Trigonal CaAlSnH from first principles

CaAlSnH was derived from SrAlSnH (P3m1; itself a constructed crystal) by replacing Sr by Ca.

Method
We optimised the atoms and lattice with plane-wave r2SCAN in VASP, keeping the symmetry. For comparison we relaxed it with the hybrid HSE06 (VASP).

Computing times, on virtual CPUs of a shared Intel Xeon server
Method | k-points | One run
r2SCAN (VASP) | 8×8×6 | not given
r2SCAN+D3(BJ) (GPAW) | 8×8×6 | 2.4 min on 2 CPUs
mTASK (VASP) | 8×8×6 | not given
DSH (VASP) | 4×4×3 | not given
HSE06 (VASP) | 4×4×3 | not given
RPA@r2SCAN (VASP) | n/a | not given
One run is the wall time to compute the 4-atom cell from scratch, at fixed geometry with those k-points, plus any analysis of its bands, orbitals and charges, which differs between methods. One run of DSH (VASP) leaves out the run for its permittivity. Semilocal runs correct the energies, forces and stresses of HSE06 (VASP) for a coarse k-mesh, and a single run's time leaves them out. The RPA's time for a cell covers about twenty starts of its program, on the primitive cell and several k-meshes, which count as one run.

A mobility here is the drift mobility that phonons alone allow, with no impurities, defects or alloy disorder; a Hall mobility can be 0.6 to 2 times that. It is from the Boltzmann equation at the r2SCAN geometry, with bands fitted to a separate HSE06 run and spin–orbit coupling added. The phonons and couplings are PBEsol's, as the program for them takes no meta-GGA. The phonons are adjusted to match the speeds of sound and zone-centre vibrations of r2SCAN (VASP), and PBEsol's permittivity is lowered by a rule tuned to measured ones. In tests with r2SCAN the mobility was 0.7 to 1.2 times the highest measured one for the purest crystals (Si, Ge, GaAs and InP). Across 33 crystals this ratio was typically 1.3, as it was with PBEsol, and between 0.8 and 5 in four cases out of five. A change of under about 10% can be numerical. The HSE06 k-mesh is coarse, which can put its gap about 0.05 eV off.

Properties
Band gap (eV): r2SCAN gives 0.74, HSE06 gives 0.92
Formation energy (eV/atom): r2SCAN gives −0.448, HSE06 gives −0.409
Volume per atom (Å³): r2SCAN gives 20.65, HSE06 gives 20.64
Electron mobility at 300 K (mean over directions), in cm²/(V s): r2SCAN gives 175

In r2SCAN the gap is indirect; the valence edge is mainly Sn p. Local-orbital LDA in the program SIESTA disagrees on the band gap, giving 0.39 eV. All-electron LDA in the program FLEUR disagrees on the band gap, giving 0.41 eV.

Stability
At 0 K, r2SCAN finds no imaginary vibration at the zone centre. The RPA's numerical error is about 5 meV per atom in a crystal with a clear gap and 15 in one without, or at times three times that, so it doesn't resolve smaller differences. In RPA@r2SCAN (VASP), at the r2SCAN geometry, this crystal's formation energy from the elements is −0.413 eV/atom.

Structure
data_CaAlSnH
_symmetry_space_group_name_H-M 'P3m1'
_symmetry_Int_Tables_number 156
_cell_length_a 4.408
_cell_length_b 4.408
_cell_length_c 4.909
_cell_angle_alpha 90
_cell_angle_beta 90
_cell_angle_gamma 120
loop_
_atom_site_label
_atom_site_fract_x
_atom_site_fract_y
_atom_site_fract_z
H1 0.3333 0.6667 0.0709
Al1 0.3333 0.6667 0.4188
Ca1 0 0 0.9987
Sn1 0.6667 0.3333 0.5633